Relaxed structures from a DFT study of interstitial Y in Si (Fd-3m)

They can include metastable forms and reference structures, such as a clean host or a free molecule. Learned potentials proposed many of the starting structures, and made any amorphous part.

A periodic cell (Si216Y, net moment 3 μB), relaxed in HSE06:
217
Lattice="16.3327 0 0 0 0 16.3327 0 -16.3327 0" pbc="T T T"
Si 0.672 -15.66 0.683
Si 6.125 -15.656 0.681
Si 11.576 -15.659 0.68
Si 3.384 -12.961 0.699
Si 8.875 -12.958 0.666
Si 14.283 -12.939 0.683
Si 0.65 -10.227 0.699
Si 11.572 -10.209 0.681
Si 8.877 -7.467 0.699
Si 14.288 -7.485 0.681
Si 11.577 -4.755 0.683
Si 0.653 -4.736 0.666
Si 6.144 -4.733 0.699
Si 3.402 -2.038 0.681
Si 8.855 -2.034 0.683
Si 14.284 -2.035 0.68
Si 6.246 -10.329 0.801
Si 3.282 -7.365 0.801
Si 4.76 -14.307 2.05
Si 10.222 -14.305 2.044
Si 15.651 -14.292 2.043
Si 2.039 -11.572 2.044
Si 12.929 -11.571 2.044
Si 15.636 -8.85 2.05
Si 10.224 -8.844 2.05
Si 7.488 -6.122 2.044
Si 12.931 -6.123 2.043
Si 4.767 -3.387 2.05
Si 10.209 -3.402 2.043
Si 15.638 -3.389 2.044
Si 2.04 -0.682 2.044
Si 7.488 -0.68 2.043
Si 12.93 -0.681 2.045
Si 7.572 -11.656 2.128
Si 1.955 -6.038 2.128
Si 4.764 -8.847 2.156
Si 3.4 -15.66 3.411
Si 8.848 -15.655 3.404
Si 14.291 -15.652 3.403
Si 6.11 -12.958 3.43
Si 0.679 -12.931 3.404
Si 11.571 -12.931 3.404
Si 3.384 -10.227 3.433
Si 8.875 -10.193 3.43
Si 14.283 -10.211 3.411
Si 0.653 -7.501 3.43
Si 6.144 -7.467 3.433
Si 11.577 -7.484 3.411
Si 8.848 -4.763 3.404
Si 14.289 -4.763 3.404
Si 3.417 -4.736 3.43
Si 0.679 -2.04 3.404
Si 6.127 -2.034 3.411
Si 11.569 -2.042 3.403
Si 2.04 -14.292 4.765
Si 7.489 -14.305 4.778
Si 12.931 -14.293 4.765
Si 4.76 -11.577 4.78
Si 10.222 -11.572 4.778
Si 15.651 -11.571 4.765
Si 2.034 -8.85 4.78
Si 7.494 -8.844 4.78
Si 12.93 -8.847 4.771
Si 4.767 -6.117 4.78
Si 10.209 -6.123 4.765
Si 15.638 -6.122 4.778
Si 2.039 -3.389 4.778
Si 7.487 -3.402 4.765
Si 12.929 -3.402 4.765
Si 4.764 -0.681 4.771
Si 10.209 -0.682 4.765
Si 15.651 -0.68 4.765
Si 0.68 -15.652 6.125
Si 6.124 -15.659 6.132
Si 11.569 -15.653 6.125
Si 3.4 -12.939 6.133
Si 8.848 -12.931 6.127
Si 14.291 -12.931 6.125
Si 0.672 -10.211 6.133
Si 6.125 -10.209 6.128
Si 11.576 -10.207 6.132
Si 3.402 -7.485 6.128
Si 8.855 -7.484 6.133
Si 14.284 -7.487 6.132
Si 0.679 -4.763 6.127
Si 6.127 -4.755 6.133
Si 11.569 -4.763 6.125
Si 3.403 -2.035 6.132
Si 8.848 -2.042 6.125
Si 14.291 -2.042 6.125
Si 4.764 -14.298 7.486
Si 10.209 -14.292 7.487
Si 15.651 -14.293 7.485
Si 2.04 -11.571 7.487
Si 7.488 -11.571 7.485
Si 12.93 -11.572 7.486
Si 4.764 -8.847 7.486
Si 10.215 -8.847 7.486
Si 15.645 -8.847 7.486
Si 2.04 -6.123 7.485
Si 7.488 -6.123 7.487
Si 12.93 -6.122 7.486
Si 4.764 -3.396 7.486
Si 10.209 -3.402 7.485
Si 15.651 -3.402 7.487
Si 2.039 -0.681 7.486
Si 7.489 -0.681 7.486
Si 12.93 -0.681 7.486
Si 3.403 -15.659 8.84
Si 8.848 -15.652 8.847
Si 14.291 -15.653 8.847
Si 0.679 -12.931 8.845
Si 6.127 -12.939 8.839
Si 11.569 -12.931 8.847
Si 3.402 -10.209 8.844
Si 8.855 -10.211 8.839
Si 14.284 -10.207 8.84
Si 0.672 -7.484 8.839
Si 6.125 -7.485 8.844
Si 11.576 -7.487 8.84
Si 3.4 -4.755 8.839
Si 8.848 -4.763 8.845
Si 14.291 -4.763 8.847
Si 0.68 -2.042 8.847
Si 6.124 -2.035 8.84
Si 11.569 -2.042 8.847
Si 2.039 -14.305 10.194
Si 7.487 -14.292 10.207
Si 12.929 -14.292 10.207
Si 4.767 -11.577 10.192
Si 10.209 -11.571 10.207
Si 15.638 -11.572 10.194
Si 7.494 -8.85 10.192
Si 2.034 -8.844 10.192
Si 12.93 -8.847 10.201
Si 4.76 -6.117 10.192
Si 10.222 -6.122 10.194
Si 15.651 -6.123 10.207
Si 2.04 -3.402 10.207
Si 7.489 -3.389 10.194
Si 12.931 -3.402 10.207
Si 4.764 -0.681 10.201
Si 10.209 -0.68 10.207
Si 15.651 -0.682 10.207
Si 3.417 -12.958 11.541
Si 0.653 -10.193 11.541
Si 6.144 -10.227 11.539
Si 3.384 -7.467 11.539
Si 8.875 -7.501 11.541
Si 6.11 -4.736 11.541
Si 0.679 -15.655 11.568
Si 6.127 -15.66 11.561
Si 11.569 -15.652 11.568
Si 8.848 -12.931 11.568
Si 14.289 -12.931 11.568
Si 11.577 -10.211 11.561
Si 14.283 -7.484 11.561
Si 0.679 -4.763 11.568
Si 11.571 -4.763 11.568
Si 3.4 -2.034 11.561
Si 8.848 -2.04 11.568
Si 14.291 -2.042 11.568
Si 1.955 -11.656 12.844
Si 4.764 -8.847 12.815
Si 7.572 -6.038 12.844
Si 4.767 -14.307 12.922
Si 10.209 -14.292 12.928
Si 15.638 -14.305 12.927
Si 7.488 -11.572 12.927
Si 12.931 -11.571 12.928
Si 10.224 -8.85 12.922
Si 15.636 -8.844 12.922
Si 2.039 -6.122 12.927
Si 12.929 -6.123 12.928
Si 4.76 -3.387 12.922
Si 10.222 -3.389 12.927
Si 15.651 -3.402 12.928
Si 2.04 -0.68 12.928
Si 7.488 -0.682 12.928
Si 12.93 -0.681 12.927
Si 3.282 -10.329 14.17
Si 6.246 -7.365 14.17
Si 3.402 -15.656 14.291
Si 8.855 -15.66 14.289
Si 14.284 -15.659 14.292
Si 0.653 -12.958 14.306
Si 6.144 -12.961 14.272
Si 11.577 -12.939 14.289
Si 8.877 -10.227 14.272
Si 14.288 -10.209 14.291
Si 0.65 -7.467 14.272
Si 11.572 -7.485 14.291
Si 14.283 -4.755 14.289
Si 3.384 -4.733 14.272
Si 8.875 -4.736 14.306
Si 0.672 -2.034 14.289
Si 6.125 -2.038 14.291
Si 11.576 -2.035 14.292
Si 7.494 -14.307 15.649
Si 10.224 -11.577 15.649
Si 15.636 -6.117 15.649
Si 2.034 -3.387 15.649
Si 2.034 -14.307 15.656
Si 12.93 -14.298 15.652
Si 4.764 -11.684 15.652
Si 15.636 -11.577 15.656
Si 1.927 -8.847 15.652
Y 4.764 -8.847 15.652
Si 7.601 -8.847 15.652
Si 12.93 -8.847 15.652
Si 10.224 -6.117 15.655
Si 4.764 -6.01 15.652
Si 7.494 -3.387 15.655
Si 12.93 -3.396 15.652
Si 4.764 -0.681 15.652
Si 10.215 -0.681 15.652
Si 15.645 -0.681 15.652

A periodic cell (Si216Y, charge +1, net moment 2 μB), relaxed in HSE06:
217
Lattice="16.3327 0 0 0 0 16.3327 0 -16.3327 0" pbc="T T T"
Si 6.119 -15.65 0.681
Si 0.708 -15.638 0.702
Si 3.407 -12.924 0.684
Si 8.818 -12.902 0.666
Si 14.317 -12.887 0.706
Si 0.691 -10.198 0.684
Si 6.119 -10.202 0.68
Si 11.567 -10.202 0.681
Si 3.414 -7.497 0.681
Si 8.841 -7.49 0.684
Si 14.293 -7.492 0.683
Si 0.718 -4.801 0.669
Si 6.115 -4.775 0.684
Si 11.554 -4.791 0.701
Si 8.803 -2.067 0.706
Si 3.409 -2.044 0.683
Si 11.431 -15.515 0.77
Si 14.436 -2.186 0.826
Si 4.763 -14.289 2.045
Si 15.655 -14.287 2.044
Si 2.043 -11.568 2.044
Si 7.472 -11.555 2.046
Si 4.767 -8.85 2.046
Si 10.206 -8.846 2.045
Si 15.656 -8.847 2.045
Si 2.063 -6.146 2.049
Si 7.484 -6.126 2.044
Si 4.763 -3.407 2.045
Si 10.203 -3.405 2.044
Si 10.118 -14.201 2.132
Si 12.931 -11.548 2.053
Si 12.931 -6.143 2.05
Si 2.06 -0.682 2.05
Si 7.464 -0.682 2.053
Si 12.952 -0.703 2.133
Si 15.761 -3.512 2.151
Si 8.817 -15.667 3.432
Si 3.409 -15.65 3.412
Si 14.312 -15.638 3.43
Si 0.683 -12.928 3.406
Si 6.121 -12.929 3.404
Si 11.584 -12.9 3.432
Si 3.404 -10.209 3.405
Si 8.845 -10.205 3.404
Si 14.295 -10.198 3.414
Si 0.684 -7.491 3.407
Si 6.126 -7.487 3.405
Si 11.566 -7.492 3.412
Si 3.408 -4.768 3.407
Si 8.844 -4.767 3.406
Si 14.28 -4.801 3.44
Si 11.554 -2.063 3.43
Si 0.718 -2.03 3.44
Si 6.115 -2.045 3.414
Si 2.043 -14.289 4.766
Si 7.47 -14.287 4.778
Si 12.931 -14.287 4.779
Si 4.763 -11.568 4.766
Si 10.203 -11.554 4.778
Si 15.654 -11.568 4.765
Si 2.045 -8.85 4.767
Si 7.485 -8.846 4.766
Si 12.93 -8.845 4.771
Si 4.767 -6.128 4.767
Si 10.206 -6.127 4.766
Si 15.659 -6.146 4.785
Si 2.063 -3.41 4.785
Si 7.484 -3.405 4.765
Si 12.931 -3.412 4.782
Si 4.762 -0.681 4.771
Si 10.203 -0.681 4.779
Si 15.661 -0.682 4.782
Si 6.117 -15.653 6.131
Si 11.568 -15.651 6.131
Si 0.69 -15.65 6.131
Si 3.403 -12.929 6.125
Si 8.844 -12.928 6.127
Si 14.295 -12.924 6.129
Si 0.683 -10.209 6.126
Si 6.124 -10.208 6.125
Si 11.569 -10.2 6.131
Si 3.404 -7.487 6.126
Si 8.846 -7.487 6.125
Si 14.292 -7.497 6.136
Si 0.684 -4.768 6.13
Si 6.126 -4.766 6.126
Si 11.566 -4.773 6.131
Si 3.414 -2.042 6.136
Si 8.841 -2.045 6.129
Si 14.293 -2.044 6.131
Si 4.763 -14.288 7.486
Si 10.204 -14.288 7.484
Si 15.655 -14.289 7.485
Si 2.044 -11.568 7.485
Si 7.484 -11.567 7.487
Si 12.93 -11.562 7.482
Si 4.764 -8.847 7.486
Si 10.205 -8.847 7.486
Si 15.657 -8.85 7.489
Si 2.045 -6.128 7.489
Si 7.485 -6.127 7.485
Si 12.93 -6.132 7.484
Si 4.767 -3.408 7.489
Si 10.206 -3.406 7.485
Si 15.656 -3.407 7.486
Si 2.049 -0.681 7.484
Si 7.479 -0.681 7.482
Si 12.93 -0.681 7.485
Si 3.408 -15.653 8.839
Si 14.292 -15.65 8.841
Si 8.835 -15.649 8.835
Si 0.682 -12.929 8.844
Si 6.123 -12.928 8.846
Si 11.565 -12.919 8.835
Si 3.403 -10.208 8.846
Si 8.845 -10.207 8.846
Si 14.29 -10.203 8.841
Si 0.683 -7.487 8.848
Si 6.124 -7.486 8.846
Si 11.569 -7.492 8.839
Si 3.404 -4.766 8.848
Si 8.845 -4.765 8.844
Si 14.295 -4.775 8.837
Si 0.691 -2.045 8.837
Si 6.119 -2.041 8.841
Si 11.567 -2.042 8.841
Si 2.056 -14.287 10.193
Si 7.482 -14.29 10.204
Si 12.928 -14.279 10.187
Si 4.764 -11.567 10.206
Si 10.206 -11.566 10.205
Si 15.657 -11.555 10.194
Si 2.044 -8.846 10.207
Si 7.484 -8.848 10.206
Si 12.93 -8.844 10.201
Si 4.763 -6.127 10.207
Si 10.203 -6.14 10.193
Si 15.654 -6.126 10.206
Si 2.043 -3.405 10.206
Si 7.472 -3.407 10.194
Si 12.931 -3.414 10.186
Si 4.76 -0.681 10.201
Si 10.196 -0.678 10.187
Si 15.663 -0.682 10.186
Si 0.71 -15.667 11.539
Si 11.543 -15.626 11.527
Si 14.276 -12.902 11.54
Si 11.584 -4.793 11.539
Si 14.317 -2.067 11.526
Si 8.818 -2.027 11.54
Si 6.113 -15.649 11.557
Si 3.405 -12.928 11.566
Si 8.841 -12.925 11.563
Si 0.682 -10.205 11.567
Si 6.123 -10.207 11.567
Si 11.565 -10.197 11.558
Si 3.403 -7.487 11.568
Si 8.844 -7.488 11.566
Si 14.295 -7.49 11.563
Si 0.683 -4.767 11.566
Si 6.121 -4.765 11.567
Si 3.407 -2.045 11.563
Si 15.743 -14.201 12.84
Si 10.118 -3.494 12.84
Si 12.932 -0.683 12.783
Si 4.762 -14.288 12.927
Si 10.2 -14.283 12.922
Si 2.056 -11.554 12.925
Si 7.482 -11.566 12.928
Si 12.928 -11.548 12.918
Si 4.763 -8.847 12.927
Si 10.204 -8.846 12.927
Si 15.655 -8.846 12.928
Si 2.043 -6.127 12.928
Si 7.47 -6.14 12.925
Si 12.931 -6.14 12.925
Si 4.763 -3.406 12.928
Si 15.655 -3.405 12.926
Si 2.057 -0.681 12.925
Si 7.465 -0.678 12.918
Si 14.38 -15.515 14.154
Si 11.431 -2.131 14.154
Si 3.408 -15.651 14.29
Si 8.805 -15.626 14.265
Si 0.71 -12.9 14.306
Si 6.113 -12.919 14.287
Si 11.543 -12.888 14.265
Si 3.408 -10.2 14.292
Si 8.835 -10.197 14.287
Si 14.292 -10.202 14.289
Si 0.69 -7.492 14.289
Si 6.117 -7.492 14.292
Si 11.568 -7.492 14.29
Si 3.409 -4.773 14.289
Si 8.817 -4.793 14.306
Si 14.312 -4.791 14.277
Si 0.708 -2.063 14.277
Si 6.119 -2.042 14.289
Si 7.465 -14.279 15.65
Si 10.196 -11.548 15.65
Y 12.926 -0.676 15.648
Si 2.057 -14.286 15.653
Si 12.932 -14.144 15.654
Si 4.76 -11.562 15.652
Si 15.663 -11.548 15.653
Si 2.049 -8.845 15.653
Si 7.479 -8.844 15.652
Si 12.93 -8.846 15.653
Si 4.762 -6.132 15.653
Si 10.203 -6.14 15.653
Si 15.661 -6.143 15.653
Si 12.952 -3.494 15.674
Si 2.06 -3.412 15.653
Si 7.464 -3.414 15.653
Si 4.763 -0.681 15.653
Si 10.061 -0.683 15.654
Si 15.744 -0.703 15.675

A periodic cell (Si216Y, charge +2, net moment 1 μB), relaxed in HSE06:
217
Lattice="16.3327 0 0 0 0 16.3327 0 -16.3327 0" pbc="T T T"
Si 0.729 -15.623 0.712
Si 6.116 -15.649 0.682
Si 3.413 -12.919 0.685
Si 8.812 -12.894 0.666
Si 14.32 -12.882 0.712
Si 0.692 -10.198 0.685
Si 6.118 -10.198 0.68
Si 11.567 -10.199 0.683
Si 3.412 -7.493 0.68
Si 8.838 -7.491 0.685
Si 14.294 -7.495 0.682
Si 0.717 -4.799 0.666
Si 6.119 -4.772 0.685
Si 11.545 -4.799 0.704
Si 8.811 -2.065 0.704
Si 3.411 -2.044 0.683
Si 11.449 -15.481 0.801
Si 14.463 -2.162 0.801
Si 4.764 -14.287 2.046
Si 15.659 -14.284 2.048
Si 2.044 -11.566 2.043
Si 7.467 -11.55 2.05
Si 4.764 -8.847 2.047
Si 10.205 -8.845 2.045
Si 15.657 -8.847 2.046
Si 2.061 -6.143 2.05
Si 7.483 -6.127 2.044
Si 12.934 -6.145 2.05
Si 4.766 -3.406 2.045
Si 10.202 -3.408 2.047
Si 7.465 -0.677 2.05
Si 12.929 -11.543 2.055
Si 2.067 -0.681 2.055
Si 12.921 -0.689 2.135
Si 10.099 -14.184 2.15
Si 15.759 -3.511 2.15
Si 8.809 -15.666 3.44
Si 3.414 -15.648 3.416
Si 14.309 -15.634 3.431
Si 0.687 -12.924 3.409
Si 6.12 -12.926 3.406
Si 11.583 -12.894 3.438
Si 3.403 -10.207 3.406
Si 8.844 -10.202 3.406
Si 14.296 -10.196 3.416
Si 0.685 -7.49 3.406
Si 6.124 -7.487 3.405
Si 11.564 -7.491 3.411
Si 3.408 -4.767 3.406
Si 8.841 -4.77 3.409
Si 14.277 -4.801 3.44
Si 11.545 -2.065 3.438
Si 0.717 -2.027 3.438
Si 6.119 -2.046 3.411
Si 2.045 -14.289 4.767
Si 7.465 -14.283 4.784
Si 12.928 -14.284 4.782
Si 4.762 -11.566 4.767
Si 15.655 -11.565 4.767
Si 10.2 -11.55 4.782
Si 2.045 -8.849 4.767
Si 7.483 -8.845 4.767
Si 12.93 -8.844 4.771
Si 4.765 -6.128 4.767
Si 10.205 -6.127 4.766
Si 15.66 -6.145 4.784
Si 2.061 -3.411 4.782
Si 7.483 -3.405 4.766
Si 12.934 -3.411 4.784
Si 4.767 -0.681 4.771
Si 10.2 -0.677 4.784
Si 15.659 -0.683 4.782
Si 6.115 -15.652 6.134
Si 0.689 -15.648 6.13
Si 11.567 -15.649 6.134
Si 3.403 -12.927 6.127
Si 8.843 -12.926 6.129
Si 14.296 -12.922 6.13
Si 0.683 -10.207 6.127
Si 6.124 -10.207 6.126
Si 11.569 -10.198 6.132
Si 3.404 -7.487 6.126
Si 8.844 -7.487 6.126
Si 14.292 -7.495 6.134
Si 0.685 -4.768 6.129
Si 6.124 -4.766 6.126
Si 11.564 -4.772 6.13
Si 3.412 -2.041 6.132
Si 8.838 -2.046 6.13
Si 14.294 -2.044 6.134
Si 4.762 -14.287 7.488
Si 10.203 -14.287 7.486
Si 15.656 -14.287 7.484
Si 2.044 -11.566 7.485
Si 7.482 -11.566 7.488
Si 12.93 -11.562 7.483
Si 4.764 -8.847 7.486
Si 10.203 -8.847 7.486
Si 15.657 -8.849 7.488
Si 2.045 -6.128 7.488
Si 7.483 -6.128 7.484
Si 12.93 -6.132 7.483
Si 4.764 -3.408 7.486
Si 10.204 -3.406 7.484
Si 15.657 -3.408 7.486
Si 2.049 -0.68 7.483
Si 7.478 -0.681 7.483
Si 12.93 -0.681 7.485
Si 3.409 -15.653 8.84
Si 8.834 -15.648 8.835
Si 14.293 -15.65 8.837
Si 0.683 -12.927 8.843
Si 6.123 -12.927 8.846
Si 11.564 -12.919 8.836
Si 3.404 -10.207 8.846
Si 8.844 -10.207 8.846
Si 14.291 -10.202 8.84
Si 0.683 -7.488 8.846
Si 6.124 -7.487 8.846
Si 11.569 -7.493 8.837
Si 3.403 -4.767 8.846
Si 8.844 -4.767 8.841
Si 14.296 -4.777 8.835
Si 0.692 -2.046 8.836
Si 6.118 -2.041 8.837
Si 11.567 -2.044 8.838
Si 2.057 -14.284 10.192
Si 7.483 -14.289 10.204
Si 12.932 -14.279 10.184
Si 4.764 -11.566 10.205
Si 10.206 -11.566 10.205
Si 15.659 -11.553 10.192
Si 2.044 -8.846 10.205
Si 7.482 -8.849 10.205
Si 12.93 -8.844 10.201
Si 4.762 -6.128 10.205
Si 10.2 -6.143 10.189
Si 15.655 -6.128 10.204
Si 2.044 -3.404 10.205
Si 7.467 -3.411 10.189
Si 12.929 -3.416 10.182
Si 4.766 -0.68 10.201
Si 10.194 -0.681 10.182
Si 15.665 -0.679 10.184
Si 0.712 -15.667 11.537
Si 11.537 -15.623 11.52
Si 14.277 -12.898 11.537
Si 11.583 -4.799 11.533
Si 14.32 -2.073 11.521
Si 8.812 -2.027 11.533
Si 6.12 -15.648 11.561
Si 3.407 -12.927 11.566
Si 8.84 -12.924 11.563
Si 0.683 -10.204 11.566
Si 6.123 -10.207 11.566
Si 11.564 -10.198 11.558
Si 3.403 -7.488 11.566
Si 8.843 -7.49 11.565
Si 14.296 -7.491 11.561
Si 0.686 -4.77 11.563
Si 6.12 -4.768 11.565
Si 3.413 -2.046 11.558
Si 15.748 -14.195 12.834
Si 10.099 -3.511 12.823
Si 12.911 -0.699 12.774
Si 4.766 -14.287 12.926
Si 10.201 -14.284 12.923
Si 2.057 -11.553 12.923
Si 7.483 -11.565 12.927
Si 12.932 -11.545 12.918
Si 4.762 -8.849 12.926
Si 10.203 -8.847 12.926
Si 15.656 -8.845 12.926
Si 2.045 -6.128 12.927
Si 7.465 -6.145 12.922
Si 12.928 -6.143 12.923
Si 4.764 -3.408 12.926
Si 15.659 -3.409 12.923
Si 2.065 -0.679 12.918
Si 7.467 -0.683 12.923
Si 11.449 -2.161 14.12
Si 14.415 -15.529 14.167
Si 3.412 -15.65 14.289
Si 8.818 -15.634 14.273
Si 0.712 -12.898 14.306
Si 6.12 -12.922 14.286
Si 11.537 -12.882 14.262
Si 3.409 -10.202 14.292
Si 8.834 -10.196 14.287
Si 14.293 -10.199 14.289
Si 0.689 -7.491 14.287
Si 6.115 -7.495 14.291
Si 11.567 -7.495 14.288
Si 3.414 -4.777 14.287
Si 8.809 -4.801 14.305
Si 14.309 -4.792 14.273
Si 0.729 -2.073 14.262
Si 6.116 -2.044 14.288
Si 10.2 -6.145 15.648
Si 7.465 -3.411 15.648
Y 12.942 -0.669 15.64
Si 2.065 -14.279 15.65
Si 7.467 -14.284 15.655
Si 12.911 -14.136 15.671
Si 4.766 -11.562 15.652
Si 10.194 -11.543 15.653
Si 15.664 -11.545 15.65
Si 2.049 -8.844 15.652
Si 7.478 -8.844 15.652
Si 12.93 -8.846 15.652
Si 4.767 -6.132 15.652
Si 15.659 -6.143 15.655
Si 12.921 -3.496 15.661
Si 2.067 -3.416 15.653
Si 4.764 -0.681 15.652
Si 10.114 -0.689 15.661
Si 15.808 -0.699 15.671

A periodic cell (Si216Y, charge +3), relaxed in HSE06:
217
Lattice="16.3327 0 0 0 0 16.3327 0 -16.3327 0" pbc="T T T"
Si 0.727 -15.623 0.709
Si 6.113 -15.649 0.683
Si 3.412 -12.919 0.685
Si 8.809 -12.891 0.664
Si 14.321 -12.884 0.709
Si 0.692 -10.199 0.685
Si 6.117 -10.199 0.68
Si 11.567 -10.196 0.683
Si 3.412 -7.494 0.68
Si 8.836 -7.494 0.685
Si 14.295 -7.498 0.683
Si 0.72 -4.802 0.664
Si 6.117 -4.775 0.685
Si 11.54 -4.809 0.709
Si 8.802 -2.071 0.709
Si 3.415 -2.045 0.683
Si 11.43 -15.512 0.819
Si 14.432 -2.181 0.819
Si 4.762 -14.286 2.046
Si 15.662 -14.282 2.049
Si 2.046 -11.565 2.044
Si 4.764 -8.847 2.046
Si 10.203 -8.845 2.046
Si 15.658 -8.849 2.046
Si 7.483 -6.129 2.044
Si 4.766 -3.408 2.046
Si 10.2 -3.411 2.049
Si 7.466 -11.548 2.051
Si 12.925 -11.543 2.052
Si 12.936 -6.15 2.052
Si 2.063 -6.145 2.051
Si 2.068 -0.686 2.052
Si 7.461 -0.675 2.052
Si 10.093 -14.175 2.156
Si 15.768 -3.518 2.156
Si 12.931 -0.68 2.173
Si 8.809 -15.667 3.44
Si 3.412 -15.646 3.413
Si 14.322 -15.622 3.447
Si 0.69 -12.921 3.411
Si 6.119 -12.925 3.406
Si 11.585 -12.891 3.441
Si 3.405 -10.206 3.405
Si 8.843 -10.202 3.406
Si 14.298 -10.199 3.413
Si 0.686 -7.492 3.406
Si 6.124 -7.487 3.405
Si 11.564 -7.494 3.413
Si 3.409 -4.768 3.406
Si 8.839 -4.772 3.411
Si 14.276 -4.802 3.44
Si 11.54 -2.071 3.447
Si 0.72 -2.026 3.44
Si 6.117 -2.047 3.413
Si 2.046 -14.288 4.767
Si 7.466 -14.28 4.783
Si 12.925 -14.28 4.788
Si 4.763 -11.565 4.767
Si 15.656 -11.565 4.767
Si 10.198 -11.548 4.783
Si 2.046 -8.849 4.767
Si 7.483 -8.845 4.767
Si 12.931 -8.847 4.77
Si 4.766 -6.129 4.767
Si 10.206 -6.128 4.767
Si 15.663 -6.145 4.783
Si 2.063 -3.413 4.783
Si 7.483 -3.405 4.767
Si 12.936 -3.414 4.788
Si 4.764 -0.68 4.77
Si 10.197 -0.675 4.788
Si 15.664 -0.686 4.788
Si 6.117 -15.652 6.133
Si 0.692 -15.646 6.132
Si 11.567 -15.649 6.136
Si 3.405 -12.926 6.125
Si 8.843 -12.925 6.13
Si 14.298 -12.919 6.132
Si 0.685 -10.206 6.125
Si 6.124 -10.206 6.125
Si 11.57 -10.199 6.133
Si 3.405 -7.487 6.125
Si 8.844 -7.487 6.125
Si 14.292 -7.494 6.133
Si 0.686 -4.768 6.13
Si 6.124 -4.767 6.125
Si 11.564 -4.775 6.132
Si 3.412 -2.041 6.133
Si 8.836 -2.047 6.132
Si 14.295 -2.044 6.136
Si 4.764 -14.285 7.485
Si 10.203 -14.286 7.487
Si 15.658 -14.286 7.483
Si 2.046 -11.565 7.483
Si 7.483 -11.565 7.487
Si 12.931 -11.562 7.485
Si 4.764 -8.847 7.485
Si 10.203 -8.847 7.485
Si 15.658 -8.847 7.485
Si 2.046 -6.129 7.487
Si 7.483 -6.129 7.483
Si 12.931 -6.132 7.485
Si 4.764 -3.408 7.485
Si 10.203 -3.408 7.483
Si 15.658 -3.408 7.487
Si 2.05 -0.68 7.485
Si 7.479 -0.68 7.485
Si 12.931 -0.68 7.485
Si 3.412 -15.652 8.837
Si 8.836 -15.646 8.837
Si 14.295 -15.649 8.834
Si 0.686 -12.925 8.84
Si 6.124 -12.926 8.844
Si 11.564 -12.919 8.837
Si 3.405 -10.206 8.844
Si 8.844 -10.206 8.844
Si 14.292 -10.199 8.837
Si 0.685 -7.487 8.844
Si 6.124 -7.487 8.844
Si 11.57 -7.494 8.837
Si 3.405 -4.767 8.844
Si 8.843 -4.768 8.84
Si 14.298 -4.775 8.838
Si 0.692 -2.047 8.838
Si 6.117 -2.041 8.837
Si 11.567 -2.044 8.834
Si 2.063 -14.281 10.187
Si 7.483 -14.288 10.203
Si 12.936 -14.28 10.181
Si 4.766 -11.565 10.203
Si 10.206 -11.565 10.203
Si 15.663 -11.548 10.187
Si 2.046 -8.845 10.203
Si 7.483 -8.849 10.203
Si 12.931 -8.847 10.2
Si 4.763 -6.129 10.203
Si 10.198 -6.145 10.187
Si 15.656 -6.128 10.203
Si 2.046 -3.405 10.203
Si 7.466 -3.413 10.186
Si 12.925 -3.414 10.181
Si 4.764 -0.68 10.2
Si 10.197 -0.686 10.181
Si 15.664 -0.675 10.182
Si 0.72 -15.667 11.529
Si 11.54 -15.622 11.523
Si 14.276 -12.891 11.529
Si 11.585 -4.802 11.529
Si 14.321 -2.071 11.523
Si 8.809 -2.026 11.529
Si 6.117 -15.646 11.557
Si 3.409 -12.926 11.564
Si 8.839 -12.921 11.559
Si 0.686 -10.202 11.564
Si 6.124 -10.206 11.564
Si 11.564 -10.199 11.557
Si 3.405 -7.487 11.564
Si 8.843 -7.492 11.564
Si 14.298 -7.494 11.557
Si 0.69 -4.772 11.559
Si 6.119 -4.768 11.564
Si 3.412 -2.047 11.557
Si 15.768 -14.176 12.814
Si 10.093 -3.518 12.814
Si 12.931 -0.68 12.797
Si 4.766 -14.286 12.924
Si 10.2 -14.282 12.92
Si 7.483 -11.565 12.926
Si 2.063 -11.548 12.919
Si 12.936 -11.543 12.918
Si 4.764 -8.847 12.924
Si 10.203 -8.849 12.924
Si 15.658 -8.845 12.924
Si 12.925 -6.15 12.918
Si 2.046 -6.129 12.926
Si 7.466 -6.145 12.919
Si 4.762 -3.408 12.924
Si 15.662 -3.411 12.92
Si 2.068 -0.675 12.918
Si 7.461 -0.686 12.918
Si 14.431 -15.512 14.15
Si 11.43 -2.181 14.15
Si 3.415 -15.649 14.287
Si 8.802 -15.622 14.26
Si 0.72 -12.891 14.306
Si 6.117 -12.919 14.284
Si 11.54 -12.884 14.261
Si 3.412 -10.199 14.29
Si 8.836 -10.199 14.284
Si 14.295 -10.196 14.287
Si 0.692 -7.494 14.284
Si 6.117 -7.494 14.29
Si 11.567 -7.498 14.287
Si 3.412 -4.775 14.284
Si 8.809 -4.802 14.305
Si 14.322 -4.809 14.26
Si 0.727 -2.071 14.261
Si 6.113 -2.045 14.287
Si 2.068 -14.28 15.646
Si 15.664 -11.543 15.646
Si 10.197 -6.15 15.646
Si 7.461 -3.414 15.646
Si 7.461 -14.28 15.657
Si 12.931 -14.159 15.651
Si 4.764 -11.562 15.651
Si 10.197 -11.543 15.657
Si 2.05 -8.847 15.651
Si 7.479 -8.847 15.651
Si 12.931 -8.847 15.651
Si 15.664 -6.15 15.657
Si 4.764 -6.132 15.651
Si 12.931 -3.535 15.651
Si 2.068 -3.414 15.657
Si 4.764 -0.68 15.651
Si 10.076 -0.68 15.651
Y 12.93 -0.68 15.651
Si 15.785 -0.68 15.651
